Relaxed structures from a DFT study of the etch step (*Si)(*SiH)2Si(OH) + H2O(g) + H2O(g) → (*Si)(*SiH)Si(OH)2 + *SiH2 + H2O(g) (H2O breaking the Si-Si chain bond, with a second H2O as the proton's relay) on Si(110), with one H on each top Si atom

They can include metastable forms, forms that only their symmetry keeps from distorting, and reference structures, such as a clean host or a free molecule. Many lattices were held, and may come from another functional. Learned potentials proposed many of the starting structures, and made any amorphous part.

A slab (28 H, 3 O and 60 Si atoms), relaxed in r2SCAN+rVV10 with the first 24 atoms held:
91
Lattice="11.531 0 0 0 10.8715 0 0 0 27.5" pbc="T T F"
H 0 0.874 6
H 3.844 0.874 6
H 7.687 0.874 6
H 1.922 3.203 6
H 5.766 3.203 6
H 9.609 3.203 6
H 0 6.309 6
H 3.844 6.309 6
H 7.687 6.309 6
H 1.922 8.639 6
H 5.766 8.639 6
H 9.609 8.639 6
Si 0 0 7.214
Si 3.844 0 7.214
Si 7.687 0 7.214
Si 1.922 4.077 7.214
Si 5.766 4.077 7.214
Si 9.609 4.077 7.214
Si 0 5.436 7.214
Si 3.844 5.436 7.214
Si 7.687 5.436 7.214
Si 1.922 9.513 7.214
Si 5.766 9.513 7.214
Si 9.609 9.513 7.214
Si 0.001 1.358 9.125
Si 3.843 1.359 9.127
Si 7.686 1.359 9.126
Si 1.921 2.717 9.126
Si 5.764 2.717 9.126
Si 9.609 2.715 9.125
Si 0 6.796 9.127
Si 3.841 6.797 9.124
Si 7.687 6.799 9.12
Si 1.921 8.155 9.127
Si 5.763 8.154 9.125
Si 9.609 8.156 9.127
Si 3.843 0.004 11.049
Si 7.682 0 11.044
Si 1.921 4.075 11.044
Si 5.764 4.081 11.04
Si 9.609 4.077 11.038
Si 0 5.434 11.043
Si 3.842 5.434 11.037
Si 7.687 5.435 11.029
Si 1.925 9.51 11.049
Si 5.761 9.512 11.044
Si 9.609 9.519 11.043
Si 0.003 10.87 11.042
Si 7.687 6.795 12.941
Si 0.001 1.362 12.956
Si 3.849 1.368 12.967
Si 7.673 1.377 12.953
Si 1.923 2.721 12.965
Si 9.609 2.716 12.954
Si 5.758 2.754 12.982
Si 0 6.791 12.964
Si 3.845 6.769 12.966
Si 1.927 8.141 12.962
Si 5.758 8.141 12.955
Si 9.609 8.15 12.954
Si 7.674 10.852 14.841
Si 1.925 4.082 14.878
Si 5.769 4.105 14.932
Si 9.609 4.087 14.855
Si 0.003 5.421 14.871
Si 3.837 5.438 14.909
Si 7.699 5.441 14.852
Si 1.916 9.512 14.867
Si 5.752 9.509 14.862
Si 9.609 9.527 14.859
Si 0.002 10.865 14.863
Si 3.834 10.86 14.871
H 7.78 6.352 16.029
H 7.668 0.845 16.074
H 3.835 0.856 16.088
H 11.528 0.86 16.081
H 1.905 3.2 16.084
H 9.594 3.212 16.069
H 11.519 6.293 16.086
H 3.76 6.37 16.066
H 5.778 8.643 16.083
H 1.904 8.653 16.088
H 9.595 8.663 16.084
H 6.324 2.311 16.197
O 5.773 3.101 16.267
H 8.088 7.824 17.654
H 5.926 4.625 17.849
O 5.647 5.546 17.802
H 6.415 6.082 18.059
O 7.626 7.538 18.45
H 7.049 8.274 18.678

A slab (28 H, 3 O and 60 Si atoms), relaxed in r2SCAN+rVV10 with the first 24 atoms held:
91
Lattice="11.531 0 0 0 10.8715 0 0 0 27.5" pbc="T T F"
H 0 0.874 6
H 3.844 0.874 6
H 7.687 0.874 6
H 1.922 3.203 6
H 5.766 3.203 6
H 9.609 3.203 6
H 0 6.309 6
H 3.844 6.309 6
H 7.687 6.309 6
H 1.922 8.639 6
H 5.766 8.639 6
H 9.609 8.639 6
Si 0 0 7.214
Si 3.844 0 7.214
Si 7.687 0 7.214
Si 1.922 4.077 7.214
Si 5.766 4.077 7.214
Si 9.609 4.077 7.214
Si 0 5.436 7.214
Si 3.844 5.436 7.214
Si 7.687 5.436 7.214
Si 1.922 9.513 7.214
Si 5.766 9.513 7.214
Si 9.609 9.513 7.214
Si 3.853 1.365 9.124
Si 7.68 1.363 9.133
Si 11.514 1.376 9.111
Si 1.923 2.706 9.116
Si 9.596 2.723 9.119
Si 0.004 6.792 9.121
Si 3.853 6.791 9.118
Si 7.683 6.784 9.136
Si 9.608 8.144 9.12
Si 1.927 8.153 9.122
Si 5.771 8.154 9.124
Si 5.763 2.734 9.163
Si 3.86 0.019 11.047
Si 11.507 0.028 11.022
Si 1.932 4.055 11.032
Si 9.604 4.064 11.046
Si 0.01 5.404 11.018
Si 3.841 5.426 11.029
Si 5.777 9.525 11.032
Si 9.606 9.505 11.03
Si 1.903 9.583 10.987
Si 7.699 0.004 11.054
Si 5.766 4.055 11.141
Si 7.678 5.414 11.056
Si 3.746 6.925 12.821
Si 0.01 6.794 12.895
Si 9.599 8.089 12.905
Si 1.85 8.25 12.881
Si 5.74 8.154 12.93
Si 3.876 1.347 12.995
Si 7.717 1.306 13.02
Si 0.017 1.357 12.962
Si 1.951 2.705 12.959
Si 9.623 2.705 12.967
Si 7.646 6.764 12.97
Si 5.81 2.691 13.109
H 5.062 5.093 14.455
Si 3.702 5.66 14.738
Si 1.97 4.114 14.831
Si 9.694 4.142 14.825
Si 0.071 5.467 14.818
Si 9.668 9.403 14.815
Si 7.747 5.447 14.925
Si 1.917 9.516 14.855
Si 5.763 9.456 14.873
Si 7.745 10.701 14.874
Si 3.859 10.825 14.885
Si 11.522 10.837 14.852
Si 6.185 3.703 15.268
H 0.055 6.331 16.035
H 3.805 6.478 15.972
H 9.714 8.533 16.03
H 1.89 8.587 16.024
H 3.855 0.821 16.103
H 11.457 0.82 16.078
H 7.981 2.566 16.126
H 1.995 3.316 16.089
H 9.741 3.275 16.053
H 7.852 6.353 16.113
H 5.738 8.549 16.061
H 7.863 0.495 16.194
O 7.026 2.639 16.227
O 4.887 3.819 16.327
H 4.989 3.185 17.05
H 5.246 5.44 17.541
H 6.425 6.266 18.039
O 5.482 6.135 18.171

A slab (28 H, 3 O and 60 Si atoms), relaxed in r2SCAN+rVV10 with the first 24 atoms held:
91
Lattice="11.531 0 0 0 10.8715 0 0 0 27.5" pbc="T T F"
H 0 0.874 6
H 3.844 0.874 6
H 7.687 0.874 6
H 1.922 3.203 6
H 5.766 3.203 6
H 9.609 3.203 6
H 0 6.309 6
H 3.844 6.309 6
H 7.687 6.309 6
H 1.922 8.639 6
H 5.766 8.639 6
H 9.609 8.639 6
Si 0 0 7.214
Si 3.844 0 7.214
Si 7.687 0 7.214
Si 1.922 4.077 7.214
Si 5.766 4.077 7.214
Si 9.609 4.077 7.214
Si 0 5.436 7.214
Si 3.844 5.436 7.214
Si 7.687 5.436 7.214
Si 1.922 9.513 7.214
Si 5.766 9.513 7.214
Si 9.609 9.513 7.214
Si 0 1.36 9.125
Si 3.844 1.359 9.127
Si 7.687 1.36 9.126
Si 1.923 2.717 9.126
Si 5.765 2.717 9.126
Si 9.609 2.717 9.125
Si 0.001 6.795 9.125
Si 3.844 6.796 9.125
Si 7.687 6.796 9.125
Si 1.922 8.153 9.125
Si 5.766 8.154 9.126
Si 9.61 8.152 9.125
Si 0 0.001 11.042
Si 3.843 0.001 11.046
Si 7.688 -0.001 11.043
Si 1.923 4.075 11.044
Si 5.765 4.079 11.044
Si 9.609 4.078 11.04
Si 0.001 5.433 11.04
Si 3.843 5.436 11.041
Si 7.686 5.436 11.042
Si 1.921 9.515 11.04
Si 5.766 9.515 11.043
Si 9.61 9.513 11.041
Si 0.002 1.359 12.962
Si 3.844 1.355 12.969
Si 7.687 1.357 12.961
Si 1.924 2.717 12.964
Si 5.764 2.716 12.962
Si 9.609 2.714 12.955
Si 0.002 6.794 12.955
Si 3.845 6.802 12.953
Si 7.685 6.797 12.957
Si 9.611 8.149 12.955
Si 1.92 8.155 12.955
Si 5.766 8.159 12.963
Si 1.925 4.088 14.87
Si 5.754 4.064 14.881
Si 9.609 4.096 14.852
Si 0.004 5.429 14.864
Si 3.845 5.433 14.857
Si 7.674 5.423 14.863
Si 1.922 9.515 14.866
Si 5.763 9.524 14.875
Si 9.611 9.512 14.862
Si -0.001 10.856 14.866
Si 3.838 10.863 14.881
Si 7.692 10.855 14.866
H 7.716 0.842 16.087
H 3.822 0.855 16.097
H 11.526 0.854 16.083
H 1.923 3.222 16.088
H 9.631 3.216 16.065
H 3.844 6.305 16.075
H 7.69 6.297 16.08
H 11.522 6.297 16.081
H 1.914 8.638 16.077
H 5.77 8.645 16.085
H 9.612 8.643 16.079
O 5.732 3.063 16.203
H 5.471 3.52 17.045
H 7.341 2.601 17.363
H 8.669 2.914 18.066
O 7.735 2.76 18.237
O 5.497 4.266 18.584
H 5.572 5.225 18.596
H 6.398 3.923 18.751

A slab (28 H, 3 O and 60 Si atoms), relaxed in r2SCAN+rVV10 with the first 24 atoms held:
91
Lattice="11.531 0 0 0 10.8715 0 0 0 27.5" pbc="T T F"
H 0 0.874 6
H 3.844 0.874 6
H 7.687 0.874 6
H 1.922 3.203 6
H 5.766 3.203 6
H 9.609 3.203 6
H 0 6.309 6
H 3.844 6.309 6
H 7.687 6.309 6
H 1.922 8.639 6
H 5.766 8.639 6
H 9.609 8.639 6
Si 0 0 7.214
Si 3.844 0 7.214
Si 7.687 0 7.214
Si 1.922 4.077 7.214
Si 5.766 4.077 7.214
Si 9.609 4.077 7.214
Si 0 5.436 7.214
Si 3.844 5.436 7.214
Si 7.687 5.436 7.214
Si 1.922 9.513 7.214
Si 5.766 9.513 7.214
Si 9.609 9.513 7.214
Si 0.001 1.36 9.125
Si 3.844 1.359 9.127
Si 7.687 1.359 9.127
Si 1.923 2.717 9.127
Si 5.765 2.717 9.125
Si 9.609 2.716 9.124
Si 0.001 6.795 9.125
Si 3.844 6.796 9.125
Si 7.687 6.796 9.125
Si 1.922 8.153 9.125
Si 5.766 8.154 9.126
Si 9.61 8.152 9.125
Si 0.001 0.001 11.042
Si 3.843 0.001 11.047
Si 7.688 -0.001 11.045
Si 1.924 4.076 11.045
Si 5.765 4.079 11.042
Si 9.608 4.079 11.038
Si 0.002 5.432 11.04
Si 3.844 5.437 11.042
Si 7.686 5.436 11.042
Si 1.922 9.515 11.04
Si 5.765 9.515 11.044
Si 9.61 9.513 11.04
Si 9.61 2.712 12.95
Si 0.004 1.36 12.96
Si 3.844 1.357 12.968
Si 7.684 1.359 12.964
Si 1.925 2.72 12.965
Si 5.763 2.719 12.959
Si 0.003 6.795 12.954
Si 3.846 6.799 12.958
Si 7.685 6.796 12.958
Si 9.611 8.147 12.952
Si 1.923 8.154 12.954
Si 5.766 8.158 12.964
Si 9.61 4.104 14.838
Si 5.755 4.049 14.889
Si 1.928 4.09 14.873
Si 0.008 5.431 14.863
Si 3.851 5.43 14.864
Si 7.669 5.419 14.863
Si 1.924 9.515 14.864
Si 5.763 9.526 14.876
Si 9.613 9.511 14.859
Si 0.002 10.855 14.863
Si 3.838 10.865 14.882
Si 7.694 10.856 14.869
H 9.65 3.207 16.042
H 7.718 0.848 16.09
H 3.82 0.856 16.098
H 11.525 0.852 16.081
H 1.918 3.221 16.089
H 3.843 6.304 16.079
H 7.695 6.293 16.08
H 11.52 6.301 16.078
H 1.913 8.639 16.076
H 5.77 8.646 16.086
H 9.615 8.639 16.074
O 5.746 3.024 16.176
H 5.793 3.472 17.058
H 8.801 2.838 17.594
H 8.002 1.801 18.369
O 8.394 2.677 18.457
O 6.148 4.223 18.533
H 6.304 5.171 18.536
H 7.028 3.799 18.638

A slab (28 H, 3 O and 60 Si atoms), relaxed in r2SCAN+rVV10 with the first 24 atoms held:
91
Lattice="11.531 0 0 0 10.8715 0 0 0 27.5" pbc="T T F"
H 0 0.874 6
H 3.844 0.874 6
H 7.687 0.874 6
H 1.922 3.203 6
H 5.766 3.203 6
H 9.609 3.203 6
H 0 6.309 6
H 3.844 6.309 6
H 7.687 6.309 6
H 1.922 8.639 6
H 5.766 8.639 6
H 9.609 8.639 6
Si 0 0 7.214
Si 3.844 0 7.214
Si 7.687 0 7.214
Si 1.922 4.077 7.214
Si 5.766 4.077 7.214
Si 9.609 4.077 7.214
Si 0 5.436 7.214
Si 3.844 5.436 7.214
Si 7.687 5.436 7.214
Si 1.922 9.513 7.214
Si 5.766 9.513 7.214
Si 9.609 9.513 7.214
Si 0 1.36 9.125
Si 3.844 1.358 9.127
Si 7.687 1.359 9.126
Si 1.923 2.717 9.126
Si 5.766 2.716 9.124
Si 9.609 2.716 9.125
Si 0 6.794 9.125
Si 3.843 6.796 9.124
Si 7.687 6.796 9.125
Si 1.921 8.153 9.125
Si 5.765 8.154 9.126
Si 9.61 8.152 9.125
Si -0.001 0 11.041
Si 3.843 -0.001 11.046
Si 1.923 4.075 11.044
Si 5.766 4.079 11.039
Si 9.608 4.077 11.041
Si 0.001 5.432 11.041
Si 3.844 5.435 11.039
Si 7.686 5.436 11.041
Si 1.92 9.514 11.039
Si 5.766 9.514 11.043
Si 9.61 9.511 11.041
Si 7.689 10.87 11.043
Si 0.001 1.358 12.961
Si 3.844 1.354 12.967
Si 7.686 1.356 12.962
Si 1.924 2.716 12.963
Si 5.764 2.714 12.953
Si 9.608 2.713 12.956
Si 0 6.792 12.956
Si 3.845 6.801 12.951
Si 7.684 6.795 12.958
Si 9.61 8.148 12.955
Si 1.919 8.152 12.953
Si 5.766 8.158 12.964
Si 1.924 4.087 14.87
Si 5.753 4.059 14.873
Si 9.607 4.092 14.855
Si 0.002 5.426 14.865
Si 3.846 5.43 14.854
Si 7.673 5.42 14.865
Si 1.923 9.513 14.863
Si 5.763 9.524 14.877
Si 9.611 9.514 14.862
Si 0.001 10.855 14.864
Si 3.838 10.861 14.881
Si 7.691 10.857 14.871
H 7.716 0.848 16.09
H 0.001 0.854 16.08
H 3.819 0.852 16.097
H 1.924 3.221 16.088
H 9.625 3.212 16.069
H 3.848 6.3 16.073
H 7.684 6.291 16.083
H 11.521 6.293 16.083
H 1.914 8.638 16.075
H 5.767 8.643 16.086
H 9.615 8.641 16.077
O 5.727 3.048 16.188
H 5.375 3.469 17.016
H 7.291 2.717 17.4
H 8.549 3.169 18.152
O 7.639 2.89 18.291
O 5.24 4.155 18.568
H 5.23 5.116 18.617
H 6.16 3.886 18.77

A slab (26 H, 2 O and 60 Si atoms), relaxed in r2SCAN+rVV10 with the first 24 atoms held:
88
Lattice="11.531 0 0 0 10.8715 0 0 0 27.5" pbc="T T F"
H 0 0.874 6
H 3.844 0.874 6
H 7.687 0.874 6
H 1.922 3.203 6
H 5.766 3.203 6
H 9.609 3.203 6
H 0 6.309 6
H 3.844 6.309 6
H 7.687 6.309 6
H 1.922 8.639 6
H 5.766 8.639 6
H 9.609 8.639 6
Si 0 0 7.214
Si 3.844 0 7.214
Si 7.687 0 7.214
Si 1.922 4.077 7.214
Si 5.766 4.077 7.214
Si 9.609 4.077 7.214
Si 0 5.436 7.214
Si 3.844 5.436 7.214
Si 7.687 5.436 7.214
Si 1.922 9.513 7.214
Si 5.766 9.513 7.214
Si 9.609 9.513 7.214
Si 3.853 1.365 9.125
Si 7.68 1.363 9.132
Si 11.515 1.376 9.111
Si 1.924 2.707 9.118
Si 9.596 2.723 9.119
Si 0.006 6.792 9.12
Si 3.854 6.789 9.122
Si 7.685 6.785 9.136
Si 9.61 8.142 9.117
Si 1.928 8.152 9.122
Si 5.771 8.153 9.124
Si 5.763 2.734 9.163
Si 3.859 0.02 11.048
Si 11.508 0.028 11.023
Si 1.934 4.059 11.034
Si 9.606 4.064 11.044
Si 0.011 5.406 11.016
Si 3.843 5.428 11.038
Si 5.777 9.525 11.033
Si 9.609 9.501 11.027
Si 1.904 9.582 10.987
Si 7.704 10.87 11.047
Si 5.769 4.054 11.141
Si 7.679 5.415 11.056
Si 3.744 6.923 12.837
Si 0.007 6.794 12.894
Si 9.595 8.088 12.905
Si 1.849 8.248 12.881
Si 5.74 8.151 12.93
Si 7.727 1.3 13.006
Si 0.019 1.36 12.963
Si 3.877 1.352 12.993
Si 1.952 2.711 12.963
Si 9.625 2.709 12.969
Si 7.644 6.759 12.975
Si 5.822 2.679 13.1
H 5.034 5.012 14.364
Si 3.721 5.63 14.741
Si 1.956 4.119 14.841
Si 9.68 4.147 14.829
Si 0.058 5.472 14.819
Si 9.668 9.401 14.815
Si 7.722 5.44 14.931
Si 1.918 9.518 14.85
Si 5.765 9.467 14.862
Si 7.75 10.706 14.866
Si 3.857 10.831 14.881
Si 11.521 10.837 14.852
Si 6.171 3.683 15.261
H 0.042 6.345 16.032
H 3.909 6.425 15.981
H 9.711 8.532 16.03
H 1.899 8.587 16.019
H 3.854 0.821 16.103
H 11.457 0.82 16.078
H 7.969 2.574 16.146
H 1.973 3.314 16.095
H 9.74 3.276 16.053
H 7.813 6.344 16.119
H 5.747 8.57 16.057
H 7.86 0.512 16.182
O 7.016 2.652 16.254
O 4.832 3.761 16.253
H 4.966 3.232 17.048
